Relaxed structures from a DFT study of F on C's site next to interstitial F in SiC (P63mc); 4H polytype, on the C site with 4 Si at 1.89 Å

They can include metastable forms, forms that only their symmetry keeps from distorting, and reference structures, such as a clean host or a free molecule. Many lattices were held, and may come from another functional. Learned potentials proposed many of the starting structures, and made any amorphous part.

A supercell with the defect (79 C, 2 F and 80 Si atoms, charge +2), relaxed in r2SCAN:
161
Lattice="-6.1558 10.6622 0 7.6948 -2.6655 -10.0772 -12.3116 -5.3311 0" pbc="T T T"
Si -6.143 -5.321 -10.069
Si 4.606 -2.683 -10.071
F -10.062 2.27 -8.771
C -3.116 -5.397 -8.192
C -6.205 -5.263 -8.181
C -7.705 -2.667 -8.196
C -4.618 -2.665 -8.187
C -1.556 -2.678 -8.193
C 1.497 -2.66 -8.193
C 4.519 -2.658 -8.181
C -9.192 -0.064 -8.204
C -6.137 -0.008 -8.188
C -3.068 0.005 -8.189
C -0.009 0.003 -8.192
C 3.054 0.012 -8.189
C -7.602 2.659 -8.2
C -4.582 2.667 -8.192
C -1.521 2.68 -8.192
C 1.533 2.682 -8.19
C -6.169 5.326 -8.189
C -3.086 5.335 -8.186
C 0.029 5.4 -8.191
Si -0.023 -3.559 -7.559
Si -6.182 -3.503 -7.55
Si -3.088 -3.549 -7.554
Si -7.66 -0.925 -7.554
Si -4.599 -0.886 -7.554
Si -1.543 -0.89 -7.558
Si 1.519 -0.884 -7.558
Si -8.962 1.625 -7.562
Si -6.083 1.767 -7.554
Si -3.056 1.781 -7.555
Si 0.002 1.779 -7.558
Si 3.066 1.787 -7.557
F -11.515 3.086 -7.617
Si -4.621 4.438 -7.555
Si -1.552 4.443 -7.551
Si -3.157 7.107 -7.555
Si 4.57 -0.864 -7.543
Si -7.689 4.427 -7.541
Si 1.548 4.452 -7.545
Si -4.699 -5.948 -7.414
Si -0.289 7.043 -7.413
C -7.694 -6.22 -5.655
C -3.085 -3.553 -5.666
C -9.236 -3.548 -5.665
C -6.166 -3.538 -5.656
C -10.781 -0.88 -5.663
C -7.695 -0.881 -5.663
C -4.614 -0.885 -5.659
C -1.54 -0.888 -5.663
C 1.536 -0.889 -5.664
C -9.254 1.792 -5.732
C -6.152 1.777 -5.663
C -3.076 1.776 -5.661
C -0.001 1.778 -5.663
C -7.702 4.447 -5.657
C -4.621 4.44 -5.662
C -1.543 4.437 -5.659
C -6.166 7.106 -5.667
C -3.094 7.104 -5.663
C -12.36 1.752 -5.6
C -10.775 4.494 -5.601
Si -1.545 -2.666 -5.051
Si -6.181 -5.302 -5
Si -7.703 -2.656 -5.031
Si -4.62 -2.658 -5.032
Si -9.241 -0.005 -5.045
Si -6.151 0.002 -5.032
Si -3.075 0.002 -5.037
Si -0.002 0.001 -5.047
Si 3.075 0.004 -5.048
Si -10.791 2.676 -5.046
Si -7.687 2.677 -5.044
Si -4.613 2.666 -5.034
Si -1.54 2.657 -5.036
Si 1.537 2.67 -5.049
Si -6.155 5.333 -5.038
Si -3.085 5.326 -5.035
Si -0.012 5.305 -5.001
Si -9.217 5.353 -5.001
Si -4.626 7.993 -5.049
Si -1.578 8.004 -5.001
C -9.217 -5.335 -3.167
C -10.77 -2.652 -3.169
C -9.234 0.01 -3.161
C -10.772 2.665 -3.166
C -7.701 2.662 -3.162
C -6.156 5.328 -3.152
C -3.073 5.321 -3.15
C -7.705 7.987 -3.169
C -4.606 7.982 -3.168
C -7.696 -2.66 -3.146
C -4.617 -2.665 -3.147
C -12.312 -0.009 -3.131
C -6.154 0 -3.148
C -3.074 0 -3.141
C 0.01 -0.007 -3.142
C -13.856 2.665 -3.132
C -4.616 2.663 -3.148
C -1.535 2.658 -3.14
C -12.312 5.337 -3.132
C -9.227 5.335 -3.131
Si -10.733 -4.423 -2.581
Si -6.153 8.841 -2.581
Si -7.688 -4.435 -2.517
Si -12.309 -1.783 -2.515
Si -9.232 -1.771 -2.524
Si -6.155 -1.775 -2.516
Si -3.079 -1.78 -2.524
Si -13.853 0.881 -2.511
Si -10.772 0.888 -2.519
Si -7.692 0.889 -2.522
Si -4.617 0.889 -2.516
Si -1.539 0.886 -2.528
Si -3.078 3.546 -2.517
Si -15.391 3.553 -2.523
Si -12.311 3.555 -2.516
Si -9.231 3.554 -2.519
Si -6.156 3.552 -2.523
Si -10.767 6.225 -2.51
Si -7.688 6.219 -2.514
Si -4.612 6.204 -2.53
C -10.711 -4.426 -0.699
C -6.14 8.826 -0.698
C -12.307 -1.782 -0.621
C -9.238 -1.779 -0.622
C -6.155 -1.776 -0.621
C -13.847 0.882 -0.62
C -10.77 0.89 -0.626
C -7.696 0.889 -0.629
C -4.609 0.887 -0.621
C -1.501 0.864 -0.571
C -15.38 3.549 -0.627
C -3.07 3.536 -0.622
C -12.303 3.552 -0.625
C -9.23 3.556 -0.627
C -6.158 3.552 -0.627
C -13.828 6.223 -0.629
C -10.762 6.223 -0.621
C -7.687 6.229 -0.616
C -4.606 6.196 -0.637
C -9.233 8.883 -0.625
Si 0.089 -0.051 -0.349
Si -10.778 -2.671 -0.021
Si -7.693 -2.664 -0.001
Si -12.306 0.002 -0.002
Si -9.235 0 -0.005
Si -6.162 0 -0.004
Si -13.836 2.658 -0.001
Si -10.765 2.667 0
Si -7.696 2.664 -0.003
Si -4.621 2.664 -0.001
Si -15.341 5.326 -0.027
Si -12.292 5.33 -0.003
Si -9.226 5.333 -0.004
Si -6.154 5.329 -0.003
Si -3.07 5.317 -0.006
Si -10.776 7.995 -0.001
Si -7.697 8.007 -0.02
Si -4.589 7.957 -0.031
